Relaxed point defects in Ti3TaN4 (Pm-3m)

Each is one defect in a periodic cell, named by the atoms that it adds and removes. Nearby atoms may have rearranged, and its site needn't be the most stable one. Unless it was free, the lattice is the bulk crystal's, which may come from another functional.

Cu in place of one Ti atom (CuN36Ta9Ti26), relaxed in r2SCAN:
72
Lattice="0 -4.2803 -8.5606 -8.5606 0 4.2803 -4.2803 8.5606 0" pbc="T T T"
N -4.278 -4.274 -6.422
Ti -4.345 -2.138 -6.416
N -2.201 -2.142 -6.42
N -4.281 -0.033 -6.417
Ti -2.132 -0.033 -6.424
N -6.42 2.147 -6.414
Ti -4.277 2.083 -6.41
N -4.285 4.226 -6.419
Ti -6.405 4.319 -6.421
Ta -8.563 -4.263 -4.273
N -8.57 -2.137 -4.332
Ti -6.422 -2.135 -4.266
N -4.278 -2.138 -4.279
Ti -2.133 -2.142 -4.317
Ta -8.562 -0.019 -4.264
N -6.422 0.003 -4.28
Ta -4.281 0.008 -4.276
N -2.141 0.005 -4.278
Ti -10.703 2.143 -4.267
N -8.559 2.133 -4.271
Ti -6.417 2.14 -4.281
N -4.277 2.152 -4.286
N -10.699 4.282 -4.279
Ta -8.558 4.275 -4.281
N -6.42 4.279 -4.279
Ta -4.283 4.303 -4.293
N -4.281 6.422 -4.226
Ti -4.271 2.135 -2.159
Cu -8.401 -2.146 -2.138
N -6.332 -2.132 -2.138
Ti -6.432 -0.013 -2.139
N -4.28 -0.002 -2.137
Ti -2.135 0.008 -2.136
N -8.565 0.055 -2.138
N -10.699 2.141 -2.141
N -6.417 2.139 -2.143
N -2.137 2.142 -2.138
Ti -8.56 2.198 -2.149
Ti -10.702 4.303 -2.132
N -8.559 4.318 -2.14
Ti -6.421 4.284 -2.136
N -4.277 4.287 -2.143
Ti -8.481 6.425 -2.144
N -6.385 6.429 -2.14
Ti -4.287 6.436 -2.079
Ta -8.559 -0.013 -0.006
N -6.418 0.001 0
Ta -4.28 0.001 0
N -2.142 0.002 0.002
Ti -10.698 2.149 -0.016
N -8.562 2.138 -0.039
Ti -6.421 2.143 -0.002
N -4.278 2.143 -0.004
Ti -2.133 2.142 0.045
N -10.701 4.283 0.004
Ta -8.561 4.278 0.002
N -6.418 4.283 0.002
Ta -4.275 4.288 0
Ti -10.704 6.419 -0.019
N -8.559 6.422 0.007
Ti -6.416 6.421 0.012
N -4.277 6.427 0.042
N -8.559 0.002 2.141
Ti -6.423 -0.002 2.138
Ti -8.561 2.128 2.083
N -6.454 2.134 2.142
Ti -10.698 4.282 2.138
N -8.56 4.278 2.145
Ti -6.42 4.275 2.14
N -10.703 6.422 2.143
Ti -8.563 6.428 2.163
N -10.7 4.282 4.278

Cu in place of one Ta atom (CuN36Ta8Ti27), relaxed in r2SCAN:
72
Lattice="0 -4.2803 -8.5606 -8.5606 0 4.2803 -4.2803 8.5606 0" pbc="T T T"
Ti -4.282 2.199 -6.451
Ti -6.387 4.28 -6.458
N -4.277 -4.278 -6.419
Ti -4.282 -2.133 -6.417
N -2.139 -2.135 -6.416
Ti -6.417 0.002 -6.419
N -4.279 0.017 -6.422
Ti -2.139 0.006 -6.414
N -6.418 2.141 -6.42
N -4.274 4.285 -6.373
Ti -6.474 -2.171 -4.273
N -8.559 -2.092 -4.282
N -4.292 -2.141 -4.277
Ti -2.142 -2.136 -4.274
N -10.697 0.002 -4.279
N -6.413 -0.005 -4.276
Ta -4.259 -0.015 -4.296
N -2.134 0.004 -4.264
Ta -8.561 0.071 -4.295
Ti -6.432 2.141 -4.273
N -4.279 2.138 -4.286
Ti -10.735 2.171 -4.276
N -8.569 2.195 -4.284
N -10.65 4.287 -4.28
Ta -8.487 4.3 -4.282
N -6.364 4.287 -4.291
Ta -4.26 4.286 -4.21
Ti -8.554 -2.178 -2.168
N -8.562 -0.01 -2.191
Ti -10.731 4.278 -2.194
Ti -6.417 4.277 -2.153
N -6.416 -2.139 -2.138
Ti -4.277 -2.138 -2.139
Ti -6.416 0.008 -2.124
N -4.269 0.005 -2.142
Ti -2.105 0.008 -2.083
N -10.699 2.142 -2.137
Ti -8.551 2.128 -2.138
N -6.417 2.142 -2.139
N -2.135 2.143 -2.14
Ti -4.282 2.157 -2.14
N -8.565 4.28 -2.135
N -4.272 4.295 -2.086
N -6.418 6.424 -2.139
Ti -4.28 6.459 -2.111
Ta -8.574 -0.001 -0.069
N -8.557 -2.138 0.001
N -6.47 -0.003 0.014
Ta -4.346 -0.014 0.005
N -2.183 0 0.004
Ti -10.697 2.142 0.001
N -8.555 2.146 0.009
Ti -6.403 2.143 -0.005
N -4.264 2.09 0.006
Ti -2.096 2.113 -0.001
Ta -4.273 4.212 0.019
N -10.7 4.28 -0.013
Ta -8.574 4.3 0.019
N -6.421 4.29 -0.001
Ti -10.691 6.421 -0.002
N -8.542 6.426 -0.001
N -4.276 6.374 0.006
Ti -6.363 6.456 -0.003
N -8.561 0.001 2.093
N -6.416 2.144 2.143
Ti -10.695 4.278 2.136
N -8.555 4.268 2.145
N -10.695 6.42 2.139
Ti -8.553 6.417 2.14
Ti -6.446 0.005 2.18
Ti -8.552 2.088 2.175
Cu -12.833 8.544 4.262

Cu in place of one N atom (CuN35Ta9Ti27), relaxed in r2SCAN:
72
Lattice="0 -4.2803 -8.5606 -8.5606 0 4.2803 -4.2803 8.5606 0" pbc="T T T"
N -2.14 -0.005 -8.557
Ta -4.28 4.28 -8.553
Ti -4.268 -2.142 -6.417
N -2.196 -2.143 -6.426
N -4.285 -0.003 -6.42
Ti -2.137 0.012 -6.418
N -6.417 2.137 -6.424
Ti -4.291 2.138 -6.414
Ti -6.429 4.266 -6.429
N -4.291 4.269 -6.416
Ti -6.424 -2.146 -4.452
N -8.572 -2.144 -4.291
N -4.274 -2.137 -4.289
Ti -2.14 -2.14 -4.28
Ta -8.561 -0.007 -4.28
N -6.425 0.01 -4.292
Ta -4.287 -0.001 -4.281
N -2.141 -0.005 -4.275
Ti -10.698 2.143 -4.293
N -8.555 2.139 -4.275
Ti -6.412 2.149 -4.294
N -4.28 2.14 -4.28
Ti -2.149 2.132 -4.266
N -10.704 4.271 -4.286
Ta -8.566 4.286 -4.275
N -6.419 4.285 -4.286
Ta -4.273 4.281 -4.28
N -4.286 6.417 -4.271
Ti -8.733 -2.144 -2.135
Cu -6.42 -2.14 -2.14
N -8.57 0.006 -2.143
N -4.27 0.012 -2.144
Ti -2.132 0.014 -2.132
Ti -6.426 0.172 -2.144
N -10.706 2.084 -2.138
Ti -8.561 2.14 -2.14
Ti -4.27 2.142 -2.147
N -2.143 2.143 -2.137
N -6.415 2.196 -2.143
Ti -10.695 4.108 -2.137
N -8.551 4.274 -2.137
Ti -6.424 4.268 -2.142
N -4.276 4.284 -2.141
Ti -8.388 6.424 -2.146
N -6.365 6.423 -2.135
Ti -4.293 6.423 -2.143
Ta -8.555 -0.006 -0.006
N -6.417 0.009 0.006
Ta -4.281 0 -0.007
N -2.14 0 0
N -8.566 2.141 -0.005
Ti -6.423 2.137 0.012
N -4.284 2.14 -0.005
Ti -2.142 2.133 -0.011
N -10.696 4.27 0.012
Ta -8.56 4.287 -0.001
N -6.421 4.285 -0.003
Ta -4.28 4.28 0
N -8.549 6.425 0.01
Ti -6.418 6.427 0.011
N -4.277 6.421 0.005
Ti -10.697 6.426 0.172
N -8.555 0.006 2.141
Ti -6.42 0 2.14
Ti -8.574 2.149 2.132
N -6.423 2.146 2.084
Ti -10.694 4.27 2.142
N -8.561 4.28 2.14
Ti -6.427 4.291 2.138
Ti -8.547 6.412 2.149
N -8.566 8.555 2.139
N -10.698 6.415 2.196
